Relaxed structures from a DFT study of these cases:
- a C vacancy with N in place of Si beside it near the interface of SiO2 on the polar faces of 4H-SiC
- a C vacancy near the interface of SiO2 on the polar faces of 4H-SiC

They can include metastable forms and reference structures, such as a clean host or a free molecule. Learned potentials proposed many of the starting structures, and made any amorphous part.

A periodic cell (C90H8O63Si120), relaxed in r2SCAN:
281
Lattice="11.0972 0 0 -0.4268 11.089 0 -0.8096 0.6209 25.9901" pbc="T T T"
C 4.081 4.638 0.502
C 4.95 1.638 0.642
C 3.191 7.628 0.623
C 7.983 1.043 0.725
C 0.994 5.304 0.722
C 6.178 6.867 0.693
C 8.298 9.03 0.692
C 10.874 0.112 0.753
C 1.907 2.384 0.752
C 10.037 3.054 0.775
C 7.055 3.894 0.766
C 9.206 6.072 0.805
C 0.207 8.292 0.797
C 5.324 9.819 0.776
C 2.339 10.561 0.751
Si 3.646 2.901 1.23
Si 2.775 5.856 1.167
Si 6.618 2.178 1.335
Si 5.76 5.134 1.286
Si 7.875 7.325 1.343
Si 4.898 8.089 1.327
Si 1.918 8.821 1.34
Si 7.055 10.323 1.26
Si 1.482 0.662 1.372
Si 0.629 3.581 1.376
Si 8.761 4.323 1.375
Si -0.202 6.589 1.429
Si 10.005 9.501 1.369
Si 4.054 11.046 1.355
Si 9.658 1.365 1.481
C 2.774 5.847 3.124
C 6.621 2.156 3.222
C 3.643 2.901 3.157
C 8.764 4.366 3.245
C 5.751 5.118 3.186
C 7.899 7.324 3.226
C 4.899 8.078 3.212
C 1.93 8.809 3.231
C 7.058 10.314 3.18
C 4.058 11.041 3.234
C 1.495 0.67 3.253
C 9.632 1.388 3.313
C 0.646 3.612 3.255
C -0.195 6.577 3.283
C 10.024 9.523 3.252
Si 6.195 0.432 3.847
Si 5.333 3.393 3.829
Si 2.368 4.128 3.821
Si 7.462 5.599 3.843
Si 4.471 6.348 3.82
Si 6.613 8.575 3.829
Si 3.21 1.182 3.853
Si 0.239 1.898 3.91
Si 8.334 2.639 3.861
Si 10.474 4.849 3.882
Si 1.523 7.076 3.852
Si 9.605 7.807 3.883
Si 3.631 9.315 3.866
Si 0.643 10.029 3.877
Si 8.75 10.753 3.887
C 6.197 0.425 5.738
C 8.347 2.643 5.729
C 5.341 3.389 5.728
C 2.377 4.125 5.74
C 7.466 5.6 5.736
C 4.475 6.355 5.727
C 6.61 8.569 5.73
C 3.211 1.178 5.76
C 0.234 1.9 5.784
C 10.479 4.856 5.76
C 1.522 7.078 5.752
C 9.607 7.809 5.767
C 3.632 9.319 5.767
C 0.644 10.032 5.774
C 8.747 10.758 5.769
Si 6.638 2.154 6.321
Si 1.508 0.671 6.404
Si 9.612 1.401 6.365
Si 3.651 2.888 6.396
Si 0.672 3.63 6.38
Si 8.763 4.369 6.351
Si 5.748 5.12 6.351
Si 2.79 5.845 6.392
Si -0.189 6.584 6.371
Si 7.884 7.331 6.358
Si 4.904 8.079 6.378
Si 1.932 8.806 6.398
Si 10.031 9.534 6.396
Si 7.034 10.281 6.385
Si 4.067 11.047 6.4
C 9.619 1.396 8.236
C 6.686 2.163 8.164
C 8.774 4.376 8.226
C 5.738 5.124 8.234
C -0.188 6.588 8.249
C 7.873 7.338 8.235
C 1.504 0.671 8.297
C 3.665 2.871 8.314
C 0.68 3.625 8.26
C 2.784 5.837 8.298
C 4.898 8.084 8.281
C 1.93 8.809 8.293
C 10.024 9.536 8.283
C 7.025 10.285 8.276
C 4.069 11.058 8.315
Si 10.065 3.11 8.841
Si 7.035 3.891 8.785
Si 9.182 6.128 8.822
Si 7.919 0.921 8.868
Si 5.06 1.701 8.938
Si 1.945 2.391 8.939
Si 4.055 4.586 8.942
Si 1.071 5.345 8.919
Si 6.169 6.843 8.891
Si 3.202 7.565 8.932
Si 0.213 8.307 8.909
Si 8.3 9.051 8.901
Si 5.311 9.815 8.945
Si 2.358 10.54 8.935
Si -0.645 11.265 8.906
C 6.981 3.877 10.632
C 10.037 3.095 10.703
C 9.151 6.125 10.671
C 7.871 0.918 10.775
C 1.865 2.38 10.844
C 1.042 5.329 10.832
C 6.133 6.845 10.791
C 3.181 7.54 10.842
C 0.173 8.287 10.802
C 8.26 9.045 10.798
C 2.278 10.512 10.824
C -0.703 11.263 10.8
C 4.039 4.494 10.858
C 5.244 9.881 10.858
Si 8.721 4.358 11.082
Si 6.529 2.152 11.221
Si 1.419 0.655 11.432
Si 9.559 1.427 11.44
Si 5.75 5.08 11.388
Si -0.274 6.553 11.409
Si 7.857 7.298 11.393
Si 1.874 8.775 11.445
Si 9.982 9.533 11.403
Si 6.986 10.298 11.439
Si 0.581 3.614 11.469
Si 2.757 5.789 11.482
Si 4.865 8.095 11.488
Si 3.526 2.736 11.641
Si 3.871 11.089 11.617
C 8.697 4.338 12.805
C 6.506 2.151 13.243
C 1.433 0.663 13.295
C 5.778 5.069 13.265
C -0.322 6.516 13.316
C 7.864 7.263 13.293
C 1.84 8.778 13.321
C 9.977 9.547 13.274
C 6.982 10.279 13.328
C 9.532 1.443 13.415
C 0.518 3.612 13.425
C 2.749 5.839 13.386
C 4.884 8.048 13.429
C 3.958 10.946 13.505
C 3.51 2.916 13.567
Si 8.278 2.859 13.809
Si 7.59 5.426 13.794
Si 6.124 0.428 13.948
Si 5.3 3.398 13.948
Si 10.142 4.77 13.857
Si 4.522 6.284 13.933
Si 1.383 7.054 13.921
Si 9.559 7.803 13.861
Si 0.575 10.028 13.911
Si 8.687 10.771 13.931
Si 3.112 1.132 14.039
Si 0.171 1.861 14.009
Si 6.629 8.524 13.975
Si 2.186 4.191 14.091
Si 3.514 9.187 14.08
C 8.64 4.368 15.128
H 1.232 7.125 15.37
O 9.503 7.943 15.493
O 6.089 0.524 15.566
O 5.529 3.598 15.579
O 4.767 6.134 15.56
O 6.96 8.573 15.608
O 0.615 10.191 15.561
O 8.705 10.525 15.566
O 2.891 1.01 15.663
O 0.363 1.639 15.672
O 1.889 4.496 15.697
O 3.28 8.903 15.691
Si 8.461 9.016 16.143
H 8.6 4.381 16.215
Si 1.458 0.524 16.261
Si 5.164 4.873 16.514
Si 6.207 0.775 17.144
H 10.364 1.763 17.099
Si 2.365 5.111 17.126
O 2.428 6.724 17.146
Si 3.05 8.223 17.155
O 7.428 1.807 17.351
O 3.845 4.507 17.377
O 4.864 1.47 17.748
O 6.243 5.257 17.65
O 8.744 8.976 17.71
O 4.519 8.171 17.811
O 6.043 10.411 17.834
O 1.165 11.487 17.86
O 9.998 1.543 17.968
O 2.063 9.091 18.101
Si 8.593 2.17 18.407
O 1.485 4.57 18.368
O 8.716 3.792 18.532
Si 5.562 9.078 18.631
O 8.941 6.502 18.716
Si 8.377 8.007 18.949
O 6.765 8.079 19.037
Si 1.455 10.316 18.97
Si 4.535 2.217 19.154
O 2.968 2.582 19.303
Si 5.86 5.042 19.251
O 5.455 3.493 19.434
Si 8.687 5.095 19.497
Si 1.867 3.689 19.686
H 4.808 5.946 19.706
O 0.045 10.008 19.678
O 8.152 1.466 19.797
O 4.852 9.569 19.983
O 7.204 5.247 20.132
O 0.506 2.998 20.23
O 2.494 10.668 20.186
O 4.962 1.164 20.296
O 9.014 8.611 20.294
O 9.781 4.886 20.663
Si 4.05 10.769 20.681
Si 10.07 9.701 20.843
O 2.433 4.638 20.904
Si 8.66 1.182 21.297
Si -0.536 3.622 21.319
O 9.25 11.006 21.336
O 9.499 2.498 21.753
O 1.067 6.713 21.756
O -0.244 9.033 22.093
O 7.341 0.938 22.22
Si 1.652 5.257 22.19
O 4.513 10.671 22.231
O 0.396 4.244 22.514
Si 0.206 7.647 22.762
Si 5.62 11.52 23.075
O 9.981 6.797 23.199
O 2.536 5.521 23.52
O 5.228 1.569 23.844
O 1.156 7.928 24.049
O 8.85 4.466 24.096
O 4.117 3.705 24.217
O 9.797 2.038 24.316
O 5.095 5.992 24.307
O 3.954 8.184 24.263
O 6.698 8.245 24.272
O 2.411 10.121 24.331
O 8.721 10.385 24.324
O 6.167 10.645 24.306
O 0.018 11.23 24.326
O 2.629 1.59 24.364
Si 9.611 5.881 24.469
Si 3.693 5.182 24.607
Si 4.082 2.212 24.751
Si 5.34 7.516 24.815
Si 2.461 8.566 24.764
Si 7.333 9.672 24.829
Si 1.517 11.32 24.899
Si 9.654 11.628 24.88
Si 8.823 3.125 25.039
O 7.471 2.142 25.315
O -0.071 5.668 25.282
O 8.575 6.777 25.348
H 1.016 3.015 25.647
H 6.275 4.505 25.661
H -0.619 8.866 25.691
H 4.479 10.45 25.674

A periodic cell (C90H8O63Si120, charge +1, net moment 1 μB), relaxed in r2SCAN:
281
Lattice="11.0972 0 0 -0.4268 11.089 0 -0.8096 0.6209 25.9901" pbc="T T T"
C 4.073 4.629 0.496
C 4.941 1.629 0.635
C 3.183 7.618 0.616
C 10.863 0.103 0.748
C 7.973 1.033 0.72
C 1.897 2.375 0.746
C 0.984 5.295 0.716
C 6.171 6.857 0.687
C 8.289 9.019 0.689
C 2.329 10.552 0.744
C 10.026 3.044 0.772
C 7.045 3.884 0.763
C 9.196 6.061 0.802
C 0.196 8.281 0.791
C 5.315 9.809 0.77
Si 3.637 2.893 1.218
Si 2.766 5.847 1.155
Si 6.608 2.168 1.327
Si 5.751 5.125 1.277
Si 7.866 7.314 1.337
Si 4.89 8.078 1.316
Si 1.908 8.811 1.326
Si 7.046 10.313 1.25
Si 4.044 11.036 1.343
Si 1.471 0.653 1.361
Si 0.617 3.572 1.367
Si 8.751 4.311 1.371
Si -0.212 6.578 1.422
Si 9.995 9.492 1.361
Si 9.647 1.356 1.476
C 2.763 5.838 3.117
C 1.481 0.661 3.247
C 6.609 2.145 3.219
C 3.632 2.892 3.15
C 8.751 4.353 3.248
C 5.742 5.107 3.183
C 7.889 7.313 3.224
C 4.892 8.065 3.205
C 1.917 8.798 3.221
C 10.013 9.514 3.248
C 7.048 10.303 3.176
C 4.047 11.029 3.227
C 9.618 1.379 3.314
C 0.632 3.602 3.251
C -0.207 6.566 3.28
Si 6.186 0.421 3.835
Si 3.197 1.172 3.835
Si 5.323 3.382 3.819
Si 2.353 4.121 3.804
Si 7.452 5.588 3.839
Si 4.461 6.335 3.809
Si 1.51 7.066 3.839
Si 6.604 8.564 3.82
Si 3.619 9.298 3.845
Si 0.225 1.888 3.903
Si 8.318 2.628 3.862
Si 10.46 4.838 3.877
Si 9.595 7.797 3.875
Si 0.632 10.019 3.865
Si 8.74 10.744 3.88
C 6.186 0.411 5.733
C 3.197 1.166 5.746
C 8.324 2.63 5.743
C 5.328 3.377 5.726
C 2.356 4.121 5.724
C 7.456 5.59 5.738
C 4.467 6.338 5.723
C 1.508 7.067 5.744
C 6.602 8.559 5.728
C 3.619 9.294 5.746
C 0.217 1.891 5.785
C 10.459 4.844 5.764
C 9.598 7.801 5.764
C 0.635 10.023 5.768
C 8.737 10.749 5.769
Si 6.614 2.137 6.324
Si 5.742 5.107 6.346
Si 1.495 0.662 6.39
Si 9.595 1.39 6.368
Si 3.628 2.887 6.357
Si 0.655 3.622 6.371
Si 8.744 4.357 6.357
Si 2.777 5.838 6.375
Si -0.202 6.573 6.364
Si 7.877 7.322 6.352
Si 4.897 8.062 6.36
Si 1.921 8.793 6.38
Si 10.023 9.525 6.388
Si 7.028 10.271 6.377
Si 4.051 11.018 6.354
C 6.635 2.137 8.2
C 8.748 4.356 8.246
C 5.736 5.108 8.242
C -0.199 6.578 8.248
C 7.871 7.329 8.236
C 1.493 0.666 8.292
C 9.594 1.387 8.251
C 3.63 2.881 8.275
C 0.664 3.62 8.26
C 2.775 5.832 8.286
C 4.896 8.064 8.268
C 1.921 8.796 8.282
C 10.021 9.531 8.281
C 7.022 10.278 8.28
C 4.047 11.008 8.263
Si 4.947 1.65 8.805
Si 10.055 3.101 8.844
Si 7.009 3.86 8.813
Si 9.174 6.114 8.823
Si 7.89 0.915 8.889
Si 1.931 2.391 8.92
Si 4.048 4.593 8.918
Si 1.064 5.341 8.91
Si 6.172 6.831 8.885
Si 3.199 7.56 8.916
Si 0.208 8.299 8.899
Si 8.304 9.043 8.898
Si 5.316 9.788 8.914
Si 2.346 10.524 8.905
Si -0.654 11.261 8.903
C 10.057 3.088 10.714
C 6.963 3.836 10.677
C 9.159 6.114 10.677
C 7.852 0.92 10.812
C 1.925 2.39 10.838
C 4.05 4.558 10.841
C 1.054 5.335 10.828
C 6.16 6.836 10.791
C 3.196 7.554 10.832
C 0.197 8.297 10.796
C 8.289 9.044 10.801
C 5.295 9.828 10.833
C 2.333 10.541 10.806
C -0.678 11.271 10.803
Si 8.737 4.348 11.104
Si 1.458 0.67 11.429
Si 5.766 5.094 11.406
Si -0.258 6.559 11.407
Si 7.879 7.297 11.398
Si 1.899 8.787 11.436
Si 10.009 9.538 11.407
Si 9.584 1.428 11.464
Si 6.632 2.175 11.458
Si 0.606 3.623 11.474
Si 2.759 5.824 11.478
Si 4.89 8.065 11.484
Si 7.018 10.276 11.453
Si 3.554 2.897 11.621
Si 3.98 10.972 11.567
C 8.724 4.335 12.828
C 1.468 0.674 13.284
C 5.806 5.077 13.282
C -0.294 6.53 13.311
C 7.893 7.267 13.296
C 1.871 8.795 13.309
C 10.008 9.555 13.276
C 7.012 10.277 13.339
C 9.57 1.448 13.438
C 6.584 2.167 13.371
C 0.553 3.621 13.424
C 2.774 5.854 13.382
C 4.911 8.054 13.423
C 4.006 10.974 13.45
C 3.558 2.929 13.541
Si 7.626 5.437 13.811
Si 8.348 2.878 13.888
Si 10.182 4.79 13.863
Si 4.546 6.296 13.947
Si 1.409 7.071 13.919
Si 9.587 7.812 13.867
Si 0.605 10.04 13.909
Si 8.722 10.771 13.948
Si 6.164 0.417 13.989
Si 3.143 1.142 14.011
Si 0.213 1.87 14.015
Si 5.337 3.419 13.996
Si 6.657 8.522 13.984
Si 2.215 4.208 14.093
Si 3.542 9.195 14.071
C 8.702 4.403 15.156
H 1.252 7.15 15.365
O 9.529 7.946 15.496
O 6.063 0.453 15.597
O 2.941 1.009 15.633
O 5.533 3.626 15.617
O 4.787 6.157 15.57
O 6.983 8.565 15.613
O 0.652 10.207 15.553
O 8.727 10.518 15.577
O 0.419 1.657 15.67
O 1.931 4.502 15.694
O 3.31 8.925 15.678
H 8.679 4.433 16.243
Si 8.481 9.009 16.158
Si 1.508 0.536 16.259
Si 5.177 4.91 16.55
H 10.405 1.791 17.125
Si 2.375 5.13 17.136
O 2.431 6.745 17.125
Si 6.222 0.751 17.17
Si 3.07 8.239 17.151
O 7.452 1.783 17.324
O 3.857 4.546 17.403
O 6.258 5.288 17.679
O 8.752 8.963 17.721
O 4.883 1.461 17.757
O 4.54 8.17 17.8
O 6.072 10.4 17.869
O 1.205 11.502 17.854
O 10.013 1.536 17.972
O 2.084 9.11 18.088
Si 8.601 2.159 18.401
O 1.488 4.574 18.363
O 8.714 3.783 18.517
O 8.948 6.486 18.706
Si 5.573 9.063 18.653
Si 8.388 7.989 18.96
Si 1.468 10.325 18.971
O 6.775 8.064 19.055
Si 4.553 2.213 19.163
O 2.989 2.593 19.292
Si 5.881 5.041 19.282
O 5.483 3.485 19.426
Si 8.704 5.08 19.493
Si 1.879 3.69 19.683
O 0.05 10.014 19.661
O 8.149 1.456 19.785
H 4.827 5.934 19.753
O 4.84 9.55 19.99
O 0.527 2.981 20.223
O 7.231 5.233 20.151
O 2.497 10.671 20.192
O 4.971 1.156 20.301
O 9.037 8.591 20.295
O 9.811 4.869 20.643
Si 4.053 10.762 20.689
Si 10.082 9.697 20.835
O 2.438 4.642 20.897
Si 8.662 1.172 21.288
Si -0.519 3.604 21.31
O 9.249 10.995 21.32
O 9.508 2.486 21.737
O 1.059 6.705 21.75
O -0.229 9.034 22.085
O 7.346 0.931 22.216
Si 1.652 5.254 22.184
O 4.518 10.662 22.236
O 0.406 4.229 22.509
Si 0.201 7.641 22.756
Si 5.625 11.517 23.075
O 9.973 6.796 23.195
O 2.534 5.523 23.515
O 5.229 1.568 23.837
O 1.148 7.917 24.047
O 8.842 4.459 24.091
O 4.106 3.698 24.21
O 9.784 2.029 24.309
O 5.094 5.982 24.304
O 3.948 8.174 24.258
O 6.692 8.239 24.265
O 2.404 10.112 24.324
O 8.718 10.372 24.32
O 6.167 10.645 24.31
O 0.01 11.225 24.32
O 2.625 1.58 24.357
Si 9.601 5.875 24.461
Si 3.688 5.175 24.599
Si 4.077 2.203 24.741
Si 5.335 7.507 24.806
Si 2.454 8.556 24.754
Si 7.329 9.662 24.824
Si 1.509 11.311 24.889
Si 9.645 11.619 24.872
Si 8.812 3.118 25.031
O 7.462 2.133 25.313
O -0.082 5.658 25.277
O 8.564 6.766 25.346
H 1.006 3.008 25.641
H 6.268 4.495 25.658
H -0.634 8.854 25.686
H 4.472 10.439 25.667

A periodic cell (C90H8O63Si120, charge +2), relaxed in r2SCAN:
281
Lattice="11.0972 0 0 -0.4268 11.089 0 -0.8096 0.6209 25.9901" pbc="T T T"
C 4.054 4.632 0.495
C 4.922 1.632 0.636
C 3.164 7.622 0.616
C 7.953 1.037 0.722
C 1.878 2.379 0.747
C 0.964 5.298 0.714
C 6.152 6.86 0.688
C 8.27 9.022 0.69
C 2.309 10.556 0.745
C 10.843 0.107 0.75
C 10.005 3.047 0.774
C 7.026 3.886 0.766
C 9.177 6.063 0.804
C 0.176 8.285 0.792
C 5.296 9.812 0.772
Si 2.747 5.85 1.148
Si 3.618 2.897 1.211
Si 7.027 10.316 1.246
Si 6.587 2.171 1.325
Si 5.731 5.128 1.273
Si 7.847 7.317 1.334
Si 4.87 8.081 1.312
Si 1.889 8.814 1.322
Si 4.025 11.039 1.339
Si 1.45 0.656 1.357
Si 0.597 3.576 1.363
Si 8.731 4.313 1.371
Si -0.232 6.582 1.419
Si 9.976 9.495 1.358
Si 9.627 1.36 1.475
C 2.743 5.841 3.117
C 1.46 0.664 3.248
C 6.588 2.148 3.224
C 3.611 2.896 3.152
C 5.722 5.11 3.185
C 7.869 7.315 3.226
C 4.872 8.068 3.207
C 1.897 8.801 3.222
C 9.993 9.517 3.249
C 7.028 10.307 3.179
C 4.027 11.032 3.23
C 9.595 1.384 3.32
C 0.611 3.606 3.253
C 8.729 4.354 3.254
C -0.228 6.568 3.281
Si 6.166 0.423 3.831
Si 3.174 1.175 3.827
Si 5.303 3.387 3.813
Si 2.332 4.125 3.796
Si 7.432 5.592 3.836
Si 4.441 6.338 3.804
Si 1.49 7.068 3.834
Si 6.585 8.567 3.817
Si 3.599 9.301 3.839
Si 0.203 1.892 3.901
Si 8.294 2.63 3.865
Si 10.438 4.841 3.874
Si 9.575 7.8 3.871
Si 0.611 10.022 3.86
Si 8.72 10.746 3.878
C 6.165 0.414 5.741
C 3.174 1.17 5.748
C 5.307 3.381 5.732
C 2.333 4.126 5.728
C 7.436 5.593 5.74
C 4.447 6.341 5.723
C 1.487 7.07 5.743
C 6.583 8.562 5.729
C 0.193 1.894 5.788
C 8.295 2.631 5.762
C 10.436 4.847 5.766
C 9.578 7.804 5.765
C 3.599 9.296 5.752
C 0.614 10.026 5.768
C 8.718 10.752 5.771
Si 6.585 2.138 6.323
Si 3.602 2.894 6.333
Si 5.725 5.114 6.343
Si 7.86 7.326 6.35
Si 4.028 11.018 6.335
Si 1.469 0.663 6.384
Si 9.574 1.39 6.371
Si 0.629 3.625 6.368
Si 8.723 4.363 6.359
Si 2.756 5.845 6.369
Si -0.223 6.576 6.36
Si 4.881 8.063 6.356
Si 1.897 8.794 6.375
Si 10.003 9.527 6.385
Si 7.012 10.271 6.376
C 5.721 5.113 8.244
C -0.218 6.58 8.248
C 7.856 7.332 8.237
C 1.47 0.669 8.29
C 9.568 1.391 8.257
C 6.588 2.132 8.253
C 3.601 2.89 8.285
C 0.64 3.626 8.26
C 8.725 4.356 8.252
C 2.754 5.839 8.282
C 4.879 8.066 8.265
C 1.901 8.796 8.28
C 10.004 9.534 8.281
C 7.008 10.279 8.284
C 4.024 11.009 8.283
Si 4.881 1.65 8.697
Si 10.033 3.105 8.847
Si 6.99 3.873 8.828
Si 9.157 6.117 8.825
Si 7.875 0.907 8.904
Si 1.893 2.394 8.915
Si 4.032 4.619 8.909
Si 1.045 5.347 8.908
Si 6.16 6.837 8.884
Si 3.182 7.565 8.912
Si 0.189 8.3 8.898
Si 8.293 9.043 8.9
Si 5.312 9.777 8.91
Si 2.31 10.519 8.904
Si -0.677 11.262 8.903
C 10.048 3.091 10.717
C 6.96 3.844 10.689
C 9.151 6.12 10.68
C 7.849 0.921 10.825
C 1.915 2.397 10.83
C 4.042 4.594 10.827
C 1.044 5.342 10.827
C 6.157 6.836 10.79
C 3.187 7.564 10.828
C 0.186 8.3 10.796
C 8.285 9.047 10.802
C 5.302 9.804 10.824
C 2.321 10.539 10.801
C -0.684 11.274 10.803
Si 8.738 4.36 11.114
Si 1.449 0.672 11.429
Si 5.764 5.106 11.412
Si -0.268 6.565 11.41
Si 7.875 7.302 11.403
Si 1.883 8.785 11.437
Si 10.002 9.541 11.411
Si 9.587 1.431 11.475
Si 6.699 2.203 11.515
Si 0.592 3.633 11.477
Si 2.743 5.847 11.477
Si 4.887 8.052 11.486
Si 7.019 10.272 11.463
Si 3.983 10.896 11.543
Si 3.521 2.97 11.576
C 8.723 4.338 12.838
C 1.463 0.678 13.277
C 5.804 5.082 13.282
C -0.299 6.536 13.312
C 7.889 7.271 13.298
C 1.865 8.799 13.307
C 10.004 9.56 13.278
C 7.009 10.279 13.342
C 9.571 1.452 13.447
C 6.595 2.173 13.396
C 0.551 3.627 13.422
C 2.771 5.861 13.377
C 4.908 8.057 13.421
C 4.008 10.988 13.413
C 3.572 2.919 13.484
Si 7.625 5.444 13.819
Si 8.359 2.887 13.913
Si 10.182 4.8 13.87
Si 1.403 7.076 13.922
Si 9.582 7.818 13.873
Si 0.601 10.045 13.911
Si 6.164 0.418 13.993
Si 3.139 1.143 13.989
Si 0.215 1.874 14.02
Si 5.338 3.426 13.994
Si 4.543 6.3 13.952
Si 6.655 8.524 13.991
Si 8.72 10.773 13.958
Si 2.215 4.214 14.081
Si 3.536 9.194 14.068
C 8.704 4.415 15.168
H 1.245 7.153 15.368
O 9.525 7.951 15.498
O 0.657 10.219 15.549
O 6.033 0.443 15.594
O 2.947 1.021 15.609
O 5.503 3.629 15.612
O 4.789 6.162 15.57
O 6.979 8.566 15.614
O 8.721 10.519 15.582
O 0.43 1.667 15.668
O 1.962 4.487 15.682
O 3.308 8.936 15.67
Si 8.475 9.01 16.169
Si 1.519 0.546 16.259
H 8.682 4.447 16.254
Si 5.174 4.916 16.557
Si 2.375 5.132 17.136
O 2.424 6.747 17.104
Si 3.065 8.242 17.149
Si 6.214 0.743 17.171
H 10.412 1.806 17.151
O 7.446 1.776 17.307
O 3.857 4.56 17.413
O 6.263 5.285 17.675
O 8.747 8.961 17.727
O 4.876 1.449 17.761
O 4.536 8.169 17.791
O 1.216 11.508 17.849
O 6.074 10.39 17.859
O 10.001 1.52 17.975
O 2.077 9.113 18.079
O 1.478 4.57 18.349
Si 8.589 2.153 18.398
O 8.709 3.777 18.504
O 8.941 6.48 18.697
Si 5.57 9.059 18.651
Si 8.382 7.98 18.964
Si 1.462 10.325 18.971
O 6.769 8.057 19.054
Si 4.547 2.21 19.165
O 2.985 2.598 19.281
Si 5.882 5.035 19.282
O 5.486 3.478 19.413
Si 8.704 5.073 19.486
O 0.039 10.015 19.65
Si 1.871 3.689 19.677
H 4.827 5.927 19.75
O 8.125 1.453 19.779
O 4.831 9.554 19.98
O 7.233 5.225 20.149
O 0.521 2.975 20.214
O 2.487 10.667 20.192
O 4.956 1.157 20.309
O 9.035 8.581 20.297
O 9.811 4.863 20.632
Si 4.043 10.759 20.69
Si 10.074 9.696 20.829
O 2.425 4.648 20.887
Si 8.647 1.169 21.281
Si -0.525 3.596 21.303
O 9.234 10.992 21.309
O 9.497 2.481 21.727
O 1.043 6.704 21.749
O -0.234 9.04 22.082
O 7.335 0.927 22.216
Si 1.637 5.253 22.178
O 4.51 10.651 22.236
O 0.397 4.222 22.503
Si 0.186 7.644 22.752
Si 5.612 11.515 23.072
O 9.956 6.802 23.195
O 2.519 5.521 23.51
O 5.21 1.563 23.834
O 1.131 7.916 24.048
O 8.82 4.464 24.093
O 4.099 3.7 24.215
O 9.761 2.033 24.309
O 5.079 5.984 24.307
O 3.931 8.178 24.26
O 6.676 8.24 24.268
O 2.387 10.116 24.326
O 8.703 10.371 24.323
O 6.151 10.65 24.315
O -0.009 11.23 24.322
O 2.606 1.587 24.36
Si 9.583 5.879 24.459
Si 3.673 5.177 24.592
Si 4.061 2.204 24.736
Si 2.436 8.559 24.75
Si 5.318 7.51 24.803
Si 7.312 9.664 24.822
Si 1.491 11.316 24.886
Si 9.625 11.623 24.869
Si 8.79 3.122 25.029
O 7.439 2.138 25.317
O -0.102 5.657 25.278
O 8.548 6.769 25.349
H 0.986 3.012 25.641
H 6.248 4.497 25.661
H -0.652 8.857 25.687
H 4.453 10.442 25.669
